Relaxed surfaces of Y3Ge2Sb (Pmmn)

Miller indices refer to the conventional cell with roughly a = 4.3 Å, b = 4.1 Å, c = 17.1 Å. A slab's termination, or an adsorbate's site, needn't be the most stable one. Unless it was free, the lattice is the bulk crystal's, which may come from another functional.

A (111) slab (16 Ge, 8 Sb and 24 Y atoms), relaxed in r2SCAN:
48
Lattice="5.9738 0 0 2.8067 17.2358 0 0 0 25.7879" pbc="T T F"
Ge 4.335 4.399 7.807
Y 1.311 4.892 7.943
Sb 7.203 7.861 7.884
Ge 2.714 16.158 8.241
Y 4.208 7.638 8.269
Sb 4.246 10.826 8.316
Y 5.683 16.782 8.436
Ge 2.831 2.484 8.671
Y 7.235 10.834 8.703
Y 5.744 1.868 8.871
Ge 7.169 14.293 9.188
Y 4.19 13.708 9.252
Ge 1.316 4.124 10.77
Y 4.302 4.519 10.79
Y 1.321 7.195 11.092
Sb 4.313 7.46 11.244
Ge 5.773 15.755 11.165
Y 2.773 16.322 11.243
Y 4.352 10.524 11.538
Sb 7.336 10.256 11.617
Y 2.908 1.442 11.664
Ge 5.909 1.976 11.764
Y 7.361 13.222 12.09
Ge 4.387 13.593 12.141
Ge 4.394 3.643 13.647
Y 1.419 4.014 13.698
Ge 2.871 15.259 14.024
Y 5.873 15.794 14.124
Y 4.429 6.712 14.25
Sb 1.445 6.98 14.171
Y 6.008 0.913 14.545
Sb 4.468 9.776 14.544
Ge 3.007 1.481 14.623
Y 7.459 10.041 14.696
Y 4.479 12.716 14.998
Ge 7.465 13.112 15.018
Y 4.59 3.528 16.536
Ge 1.612 2.943 16.599
Y 3.036 15.368 16.917
Y 1.546 6.401 17.085
Ge 5.95 14.752 17.117
Y 3.097 0.454 17.351
Ge 6.067 1.078 17.547
Sb 4.534 6.41 17.472
Y 4.573 9.598 17.518
Y 7.469 12.344 17.845
Sb 1.578 9.375 17.904
Ge 4.445 12.837 17.981

A (001) slab (4 Ge, 2 Sb and 6 Y atoms), relaxed in r2SCAN:
12
Lattice="4.0947 0 0 0 4.3497 0 0 0 29.4015" pbc="T T F"
Sb 3.071 1.087 7.531
Y 1.024 3.262 8.051
Y 3.071 1.087 10.613
Ge 1.024 3.262 11.084
Ge 3.071 3.262 12.954
Y 1.024 1.087 13.501
Y 3.071 3.262 15.901
Ge 1.024 1.087 16.447
Ge 3.071 1.087 18.317
Y 1.024 3.262 18.789
Y 3.071 1.087 21.35
Sb 1.024 3.262 21.87

A (110) slab (16 Ge, 8 Sb and 24 Y atoms), relaxed in r2SCAN with the first 24 atoms held:
48
Lattice="5.9738 0 0 0 16.976 0 0 0 25.7351" pbc="T T F"
Y 0.09 1.198 10.631
Ge 3.077 1.747 10.631
Ge 0.09 15.229 10.631
Y 3.077 15.778 10.631
Ge 1.674 3.637 12.122
Y 4.661 4.065 12.122
Y 1.674 6.817 12.122
Sb 4.661 7.051 12.122
Sb 1.674 9.925 12.122
Y 4.661 10.159 12.122
Y 1.674 12.911 12.122
Ge 4.661 13.339 12.122
Y 3.257 1.198 13.613
Ge 0.27 1.747 13.613
Ge 3.257 15.229 13.613
Y 0.27 15.778 13.613
Ge 4.841 3.637 15.104
Y 1.854 4.065 15.104
Y 4.841 6.817 15.104
Sb 1.854 7.051 15.104
Sb 4.841 9.925 15.104
Y 1.854 10.159 15.104
Y 4.841 12.911 15.104
Ge 1.854 13.339 15.104
Ge 5.966 1.839 7.717
Ge 2.979 15.137 7.717
Y 2.933 1.139 7.833
Y 5.92 15.837 7.833
Sb 1.543 7.01 8.808
Sb 4.53 9.966 8.808
Ge 4.457 3.526 9.02
Ge 1.471 13.45 9.02
Y 1.485 4.06 9.211
Y 4.526 6.901 9.16
Y 1.54 10.075 9.16
Y 4.472 12.916 9.211
Y 0.489 1.195 16.481
Y 3.476 15.781 16.481
Ge 3.445 1.806 16.719
Ge 0.458 15.17 16.719
Ge 1.9 3.484 18.006
Y 4.927 4.049 17.973
Y 1.98 6.841 18.047
Y 4.967 10.135 18.047
Y 1.94 12.927 17.973
Ge 4.886 13.492 18.006
Sb 4.959 6.998 18.415
Sb 1.972 9.978 18.415

A (112) slab (16 Ge, 8 Sb and 24 Y atoms), relaxed in r2SCAN:
48
Lattice="5.9738 0 0 -0.3604 17.9928 0 0 0 25.5992" pbc="T T F"
Sb 1.044 12.612 7.162
Y 4.031 12.94 7.689
Ge 5.505 17.783 8.041
Y 2.869 0.361 8.346
Ge 4.31 5.195 8.579
Y 1.025 15.233 8.636
Ge 4.001 15.79 8.687
Y 1.284 5.64 8.775
Ge 2.818 3.167 9.098
Y 5.719 2.542 9.2
Sb 1.197 8.531 9.224
Y 4.174 8.175 9.57
Y 1.196 11.498 10.139
Sb 4.186 11.282 10.198
Ge 2.595 16.858 10.856
Y 5.566 17.403 11.023
Y 4.178 14.153 11.32
Ge 1.286 4.444 11.446
Ge 1.214 14.555 11.444
Y 4.271 4.822 11.544
Y 2.893 1.642 11.846
Ge 5.891 2.17 12.069
Y 1.294 7.385 12.311
Sb 4.29 7.627 12.529
Sb 1.323 10.366 13.07
Y 4.319 10.608 13.288
Ge -0.278 15.823 13.53
Y 2.721 16.351 13.753
Y 1.342 13.171 14.056
Ge 4.399 3.437 14.155
Ge 4.327 13.549 14.153
Y 1.435 3.84 14.279
Y 0.048 0.59 14.576
Ge 3.019 1.135 14.743
Sb 1.427 6.711 15.402
Y 4.417 6.495 15.46
Y 1.44 9.818 16.029
Sb 4.417 9.461 16.375
Y -0.106 15.45 16.4
Ge 2.795 14.826 16.502
Y 4.33 12.352 16.824
Ge 1.612 2.203 16.912
Y 4.589 2.76 16.964
Ge 1.303 12.798 17.02
Y 2.745 17.632 17.253
Ge 0.108 0.21 17.558
Y 1.582 5.053 17.91
Sb 4.57 5.38 18.438

A (121) slab (24 Ge, 12 Sb and 36 Y atoms), relaxed in r2SCAN:
72
Lattice="9.6148 0 0 -3.9355 17.0768 0 0 0 26.3877" pbc="T T F"
Sb 2.468 9.629 7.57
Y 2.55 12.612 7.9
Y 4.509 0.724 8.335
Y 2.622 6.662 8.283
Ge 0.65 14.774 8.42
Ge 5.217 13.304 8.636
Ge 2.609 3.009 8.658
Sb 5.445 6.817 8.812
Ge 7.226 1.595 8.918
Y 5.206 9.961 8.911
Y -1.521 12.927 9.433
Y 3.389 15.694 9.411
Sb -1.489 9.906 9.521
Y 5.307 3.887 9.598
Y 0.495 1.129 9.811
Y -1.556 6.89 10.207
Ge -3.381 15.112 10.179
Ge 8.187 3.464 10.426
Ge 1.371 13.361 10.443
Y 1.367 10.09 10.504
Ge 3.344 1.681 10.743
Sb 1.356 7.041 10.909
Y -0.536 15.819 11.107
Y 1.44 4.08 11.274
Y 4.241 12.941 11.427
Y 6.226 1.213 11.727
Sb 4.19 9.983 11.707
Y 4.278 6.898 11.881
Ge 2.315 15.37 12.107
Ge 4.272 3.829 12.337
Ge -2.517 13.5 12.309
Ge 9.077 1.881 12.534
Y 7.105 10.37 12.499
Y 5.153 16.038 12.883
Sb 7.067 7.3 12.965
Y 7.103 4.312 13.138
Y 0.32 13.167 13.249
Sb 0.356 10.178 13.423
Y 2.27 1.441 13.505
Y 0.318 7.109 13.888
Ge -1.654 15.598 13.853
Ge 0.325 3.979 14.078
Ge 3.151 13.65 14.051
Ge 5.108 2.108 14.281
Y 3.145 10.581 14.507
Sb 3.233 7.495 14.68
Y 1.197 16.266 14.661
Y 3.182 4.537 14.961
Y 5.983 13.398 15.114
Y 7.959 1.66 15.281
Sb 6.067 10.437 15.479
Ge 4.08 15.798 15.645
Ge 6.052 4.117 15.945
Y 6.056 7.388 15.884
Ge -0.764 14.014 15.962
Ge 1.189 2.366 16.209
Y -0.636 10.589 16.181
Y -2.687 16.349 16.577
Y 2.117 13.592 16.789
Sb -0.703 7.572 16.867
Y 4.034 1.785 16.976
Y -0.671 4.552 16.954
Y 2.217 7.518 17.476
Ge 0.197 15.884 17.47
Sb 1.979 10.661 17.576
Ge 4.814 14.47 17.73
Ge 2.206 4.175 17.752
Ge 6.773 2.705 17.967
Y 4.801 10.817 18.104
Y 2.914 16.755 18.053
Y 4.873 4.867 18.487
Sb 4.955 7.85 18.818

A (122) slab (24 Ge, 12 Sb and 36 Y atoms), relaxed in r2SCAN:
72
Lattice="9.6148 0 0 1.7438 17.3756 0 0 0 25.9665" pbc="T T F"
Sb 9.264 5.968 7.818
Y 9.36 8.812 7.755
Y 10.23 17.26 8.1
Ge 6.518 1.971 8.178
Sb 2.564 9.247 8.202
Y 2.58 12.238 8.3
Ge 1.544 0.866 8.566
Ge 10.264 14.332 8.594
Y 9.176 3.193 8.899
Ge 5.252 12.893 8.976
Y 2.374 6.207 9.197
Y 4.403 0.492 9.535
Y 3.414 15.37 9.462
Y 5.204 9.681 9.629
Sb 5.283 6.591 9.746
Ge 2.483 2.905 9.816
Y 8.123 12.666 9.837
Sb 8.136 9.681 10.278
Ge 6.258 14.891 10.286
Ge 7.302 1.162 10.424
Y 5.365 3.667 10.504
Y 8.144 6.522 10.774
Ge 1.401 13.148 10.764
Y 9.098 15.677 11.141
Y 1.421 10.016 11.235
Y 0.534 0.837 11.389
Ge 8.172 3.486 11.628
Y 4.259 12.877 11.786
Sb 1.346 7.007 11.876
Ge 3.391 1.627 12.085
Ge 2.326 15.379 12.146
Y 1.387 4.076 12.411
Sb 4.219 9.968 12.41
Ge 7.113 13.515 12.631
Y 4.248 6.904 12.741
Y 5.162 16.114 12.844
Y 6.196 1.261 13.122
Y 7.111 10.471 13.226
Ge 4.245 3.861 13.335
Sb 7.139 7.408 13.557
Y 9.972 13.3 13.555
Ge 9.033 1.997 13.82
Ge 7.968 15.749 13.882
Sb 10.013 10.369 14.09
Y 7.1 4.499 14.18
Ge 3.187 13.89 14.339
Y 10.824 16.538 14.578
Y 9.938 7.359 14.732
Y 2.26 1.698 14.825
Ge 9.957 4.227 15.202
Y 3.215 10.854 15.193
Y 5.994 13.708 15.463
Ge 4.057 16.214 15.543
Ge 5.1 2.484 15.681
Sb 3.223 7.695 15.689
Y 3.236 4.71 16.13
Sb 6.076 10.784 16.221
Ge 8.875 14.47 16.15
Y 6.154 7.695 16.337
Y 6.955 16.884 16.432
Y 7.944 2.006 16.504
Y 8.985 11.168 16.769
Ge 6.107 4.482 16.991
Y 2.183 14.182 17.067
Ge 1.095 3.043 17.373
Ge 9.815 16.51 17.4
Y 8.779 5.138 17.667
Sb 8.795 8.129 17.764
Ge 4.841 15.405 17.789
Y 1.129 0.116 17.866
Sb 2.095 11.407 18.148
Y 1.998 8.564 18.212

A (132) slab (32 Ge, 16 Sb and 48 Y atoms), relaxed in r2SCAN:
96
Lattice="13.6763 0 0 5.3761 17.1747 0 0 0 25.9613" pbc="T T F"
Sb 8.159 9.916 7.88
Y 0.742 0.764 8.026
Ge 12.357 2.764 7.991
Y 8.176 12.884 8.101
Sb 15.045 6.852 8.223
Y 15.029 9.704 8.309
Ge 6.208 14.998 8.307
Y 8.232 7.02 8.734
Ge 3.303 1.808 8.839
Y 10.274 1.071 9.091
Y 14.88 4.018 9.094
Ge 10.726 13.627 9.138
Ge 8.213 3.245 9.207
Sb 4.04 10.178 9.189
Y 17.74 13.214 9.222
Y 10.641 10.353 9.612
Ge 15.676 15.214 9.597
Y 8.776 16.022 9.567
Sb 10.926 7.256 9.653
Y 3.832 7.106 9.98
Y 6.032 1.428 10.104
Ge 12.924 1.873 10.274
Y 10.859 4.29 10.253
Ge 3.99 3.761 10.378
Y 13.465 13.393 10.382
Ge 6.708 13.685 10.472
Sb 13.476 10.384 10.697
Y 6.717 10.488 10.67
Ge 11.489 15.549 10.704
Y 18.329 16.152 10.796
Y 13.594 7.208 11.067
Sb 6.612 7.444 11.154
Ge 8.788 2.126 11.422
Y 1.949 1.535 11.521
Y 6.749 4.496 11.572
Ge 13.526 4.125 11.703
Ge 16.23 13.871 11.731
Y 9.392 13.393 11.808
Y 16.253 10.75 12.009
Y 14.202 16.384 11.963
Ge 7.355 15.833 12.112
Sb 9.332 10.451 12.274
Y 9.414 7.379 12.489
Ge 4.653 2.319 12.573
Sb 2.539 7.7 12.577
Y 11.456 1.762 12.82
Y 2.556 4.725 12.864
Ge 9.429 4.31 12.952
Ge 12.076 14.05 13.009
Y 5.272 13.635 13.097
Y 10.048 16.598 13.142
Sb 5.289 10.66 13.385
Ge 16.852 16.041 13.388
Y 12.091 10.981 13.472
Sb 12.172 7.909 13.687
Ge 14.15 2.526 13.849
Y 7.302 1.976 13.998
Y 5.251 7.61 13.953
Ge 5.274 4.489 14.23
Y 12.112 4.966 14.154
Ge 7.978 14.234 14.259
Y 14.755 13.863 14.389
Y 5.879 16.825 14.441
Ge 12.716 16.233 14.54
Sb 14.893 10.916 14.807
Y 7.91 11.152 14.894
Y 3.175 2.208 15.166
Ge 10.015 2.81 15.257
Y 14.787 7.871 15.292
Sb 8.028 7.976 15.264
Ge 14.796 4.675 15.489
Y 8.04 4.967 15.579
Ge 17.514 14.599 15.584
Y 10.645 14.07 15.708
Ge 8.581 16.487 15.687
Y 15.473 16.932 15.857
Y 3.996 11.254 15.981
Y 10.863 8.007 16.349
Sb 10.578 11.103 16.309
Y 12.728 2.337 16.394
Ge 5.828 3.146 16.365
Y 3.765 5.146 16.74
Ge 10.778 4.733 16.823
Sb 3.788 8.181 16.772
Ge 13.291 15.115 16.754
Y 5.854 0.114 16.871
Y 6.624 14.342 16.867
Ge 18.201 16.552 17.123
Y 13.272 11.34 17.228
Ge 1.62 3.362 17.654
Y 6.475 8.655 17.652
Sb 6.459 11.508 17.738
Y 1.71 0.421 17.935
Y 13.328 5.476 17.86
Ge 9.147 15.596 17.97
Sb 13.345 8.444 18.081

A (121) slab (24 Ge, 12 Sb and 36 Y atoms), relaxed in r2SCAN:
72
Lattice="9.6148 0 0 -3.9355 17.0768 0 0 0 26.4806" pbc="T T F"
Ge -0.401 13.075 7.837
Sb -0.365 6.609 7.87
Y -0.234 9.787 8.036
Ge 1.624 1.331 8.11
Y -2.252 15.397 8.438
Y -0.272 3.566 8.603
Sb 2.596 9.701 8.599
Y 2.388 12.68 8.798
Y 4.346 0.835 9.136
Y 2.349 6.644 9.191
Ge 0.597 14.942 9.263
Ge 2.562 3.228 9.52
Ge 5.224 13.384 9.511
Ge 7.223 1.716 9.761
Sb 5.269 6.876 9.821
Y 5.217 9.954 9.994
Y 3.397 15.735 10.306
Y 5.283 3.957 10.513
Y -1.464 12.785 10.559
Sb -1.489 9.815 10.703
Y -1.468 6.738 10.787
Y 0.542 1.028 10.869
Ge -3.42 15.189 11.117
Ge 8.156 3.547 11.343
Ge 1.415 13.294 11.497
Ge 3.369 1.697 11.732
Y 1.432 10.178 11.662
Sb 1.343 7.087 11.961
Y -0.534 15.832 12.045
Y 1.414 4.103 12.262
Y 4.277 12.985 12.373
Y 6.225 1.261 12.628
Y 4.248 6.931 12.832
Sb 4.224 10.026 12.781
Ge 2.28 15.412 12.989
Ge 4.236 3.874 13.214
Ge -2.492 13.403 13.266
Ge 9.078 1.866 13.492
Y 7.111 10.347 13.649
Sb 7.135 7.252 13.7
Y 5.134 16.016 13.853
Y 7.081 4.293 14.107
Y 0.33 13.175 14.219
Y 2.278 1.445 14.436
Sb 0.401 10.19 14.519
Ge -1.625 15.581 14.749
Y 0.312 7.1 14.819
Ge 0.329 3.984 14.983
Ge 3.203 13.731 15.138
Ge 5.164 2.089 15.364
Y 1.201 16.249 15.612
Y 3.211 10.54 15.693
Sb 3.233 7.463 15.778
Y 3.207 4.493 15.922
Y 6.076 13.321 15.967
Y 7.962 1.543 16.175
Y 6.141 7.324 16.487
Sb 6.09 10.402 16.66
Ge 4.135 15.561 16.72
Ge 6.134 3.894 16.97
Ge -0.818 14.05 16.96
Ge 1.147 2.336 17.218
Y -0.605 10.634 17.29
Y -2.602 16.443 17.344
Y -0.644 4.598 17.683
Sb -0.852 7.576 17.882
Y 2.016 13.712 17.877
Y 3.996 1.881 18.043
Y 1.978 7.491 18.445
Ge 0.119 15.947 18.371
Ge 2.145 4.203 18.644
Sb 2.109 10.669 18.61

A (131) slab (32 Ge, 16 Sb and 48 Y atoms), relaxed in r2SCAN:
96
Lattice="13.6763 0 0 -4.1501 17.0259 0 0 0 25.1314" pbc="T T F"
Sb 6.942 9.717 7.53
Sb 0.12 6.716 7.689
Ge -0.032 13.227 7.787
Y 6.959 12.674 7.933
Ge 2.149 1.475 8.024
Y 0.162 9.875 7.951
Y 6.994 6.749 8.158
Y -1.941 15.481 8.237
Y 8.984 0.778 8.25
Y 0.169 3.669 8.328
Ge 4.983 14.786 8.28
Ge 7.023 2.984 8.386
Sb 2.849 9.834 8.934
Y 2.729 12.876 8.92
Ge 9.556 13.416 8.971
Ge 11.63 1.775 9.128
Sb 9.692 6.893 9.089
Y 4.849 1.046 9.206
Y 9.425 9.96 9.281
Y 2.587 6.758 9.407
Ge 0.74 14.969 9.495
Ge 2.843 3.351 9.615
Y 7.565 15.717 9.606
Y 9.519 3.942 9.671
Ge 5.472 13.287 10.335
Sb -1.43 9.819 10.428
Y 5.507 10.075 10.355
Y -1.424 12.793 10.355
Ge 7.527 1.639 10.536
Y -1.302 6.735 10.485
Y 0.709 1.068 10.579
Sb 5.385 6.993 10.598
Ge -3.428 15.186 10.758
Y 3.436 15.729 10.814
Ge 12.299 3.563 10.907
Y 5.539 4.017 10.859
Y 8.204 12.906 11.642
Ge 1.316 13.36 11.635
Y 1.362 10.187 11.742
Y 10.252 1.206 11.821
Ge 3.433 1.802 11.781
Y 8.187 6.849 11.941
Sb 8.113 9.941 11.943
Y -0.71 15.845 12.027
Sb 1.3 7.096 12.058
Ge 6.114 15.31 12.127
Ge 8.173 3.795 12.25
Y 1.348 4.11 12.186
Y 4.028 13.015 12.946
Ge -2.797 13.33 12.881
Ge 12.939 1.815 13.005
Y 6.086 1.281 13.105
Sb 4.076 10.03 13.073
Sb 10.939 7.185 13.189
Y 10.866 10.277 13.191
Y 8.801 15.919 13.31
Y 4.014 6.939 13.389
Ge 1.943 15.324 13.35
Ge 4.061 3.765 13.496
Y 10.849 4.219 13.489
Ge 6.753 13.562 14.224
Y 1.941 1.396 14.317
Y -0.162 13.109 14.272
Ge 8.804 1.94 14.373
Sb -0.009 10.133 14.534
Y 6.679 10.39 14.647
Ge -2.151 15.487 14.595
Y 4.667 16.057 14.552
Sb 6.806 7.306 14.703
Ge -0.096 3.839 14.797
Y 6.8 4.332 14.777
Y -0.13 7.051 14.776
Y 11.488 1.408 15.525
Y 9.533 13.183 15.461
Ge 2.533 13.774 15.517
Ge 4.636 2.157 15.636
Y 2.789 10.367 15.725
Y 9.627 7.166 15.851
Y 0.527 16.079 15.925
Sb 9.36 10.233 16.043
Ge 7.422 15.35 16.003
Ge 9.497 3.71 16.16
Y 2.647 4.25 16.211
Sb 2.527 7.291 16.197
Ge -1.647 14.141 16.746
Y 5.208 13.456 16.804
Y 7.318 1.644 16.895
Ge 0.393 2.339 16.852
Y -3.608 16.348 16.881
Y -1.618 10.376 16.974
Ge 3.227 15.65 17.108
Y 12.093 4.451 17.198
Y 5.214 7.25 17.18
Ge 5.408 3.898 17.344
Sb 5.256 10.41 17.442
Sb -1.566 7.408 17.601

A (132) slab (32 Ge, 16 Sb and 48 Y atoms), relaxed in r2SCAN:
96
Lattice="13.6763 0 0 5.3761 17.1747 0 0 0 26.1046" pbc="T T F"
Sb 13.856 6.06 7.634
Y 13.875 8.921 7.737
Ge 2.177 1.049 8.42
Y 13.832 3.176 8.507
Ge 7.014 2.447 8.638
Sb 16.564 9.553 8.604
Y 9.028 0.422 8.678
Ge 9.524 12.987 8.706
Sb 9.546 6.833 8.919
Y 16.509 12.554 8.858
Y 7.589 15.285 8.905
Ge 14.518 14.624 9.016
Y 9.618 9.914 9.075
Y 2.677 6.399 9.38
Ge 11.592 1.522 9.484
Y 4.851 0.756 9.651
Y 9.464 3.837 9.675
Ge 2.833 3.105 9.814
Y 12.29 12.822 9.848
Ge 5.417 13.304 9.824
Sb 12.357 9.79 10.115
Ge 10.273 14.906 10.233
Y 17.103 15.677 10.259
Y 12.249 6.587 10.376
Sb 5.439 6.891 10.385
Y 5.33 9.942 10.41
Ge 7.552 1.504 10.91
Y 5.546 3.935 10.905
Y 0.701 0.943 10.984
Ge 12.257 3.487 11.043
Ge 15.025 13.302 11.203
Y 8.093 12.848 11.298
Ge 6.1 15.267 11.421
Y 15.07 10.144 11.502
Y 12.986 15.785 11.477
Sb 8.11 9.913 11.604
Y 8.181 6.845 11.713
Sb 14.924 7.066 11.908
Ge 3.435 1.797 12.085
Y 10.24 1.204 12.188
Ge 8.176 3.806 12.3
Y 1.31 4.111 12.289
Y 17.752 13.036 12.523
Ge 10.851 13.495 12.511
Y 8.81 16.001 12.66
Ge 15.66 15.481 12.793
Y 10.88 10.371 12.926
Sb 3.996 10.083 13.041
Sb 10.906 7.289 13.063
Y 4.023 7.001 13.178
Ge 12.919 1.891 13.312
Y 6.093 1.371 13.445
Ge 4.051 3.877 13.593
Y 10.827 4.336 13.582
Y 13.593 13.261 13.816
Ge 6.726 13.566 13.805
Y 18.338 16.168 13.916
Ge 11.467 15.575 14.02
Sb 13.655 10.306 14.197
Y 6.722 10.527 14.392
Sb 6.793 7.459 14.501
Y 1.916 1.587 14.628
Y 13.509 7.229 14.602
Ge 8.802 2.106 14.684
Y 6.81 4.524 14.807
Ge 13.554 4.071 14.901
Ge 16.321 13.885 15.062
Y 14.202 16.429 15.12
Y 9.356 13.437 15.2
Ge 7.35 15.868 15.195
Y 9.572 7.43 15.694
Sb 9.464 10.481 15.72
Y 16.329 10.785 15.729
Y 11.476 1.695 15.846
Ge 4.629 2.467 15.871
Sb 2.545 7.582 15.99
Ge 9.485 4.068 16.281
Y 2.612 4.55 16.256
Ge 12.069 14.267 16.291
Y 5.438 13.535 16.429
Y 10.052 16.616 16.454
Ge 16.987 15.85 16.621
Y 12.226 10.973 16.725
Y 5.285 7.458 17.03
Ge 14.06 2.748 17.089
Y 7.314 2.087 17.2
Y 12.07 4.818 17.247
Sb 5.357 10.539 17.185
Ge 5.378 4.385 17.399
Y 5.874 16.95 17.427
Sb 12.014 7.82 17.5
Ge 7.888 14.925 17.467
Y 14.746 14.196 17.598
Ge 12.725 16.323 17.684
Y 14.704 8.451 18.367
Sb 14.723 11.312 18.471
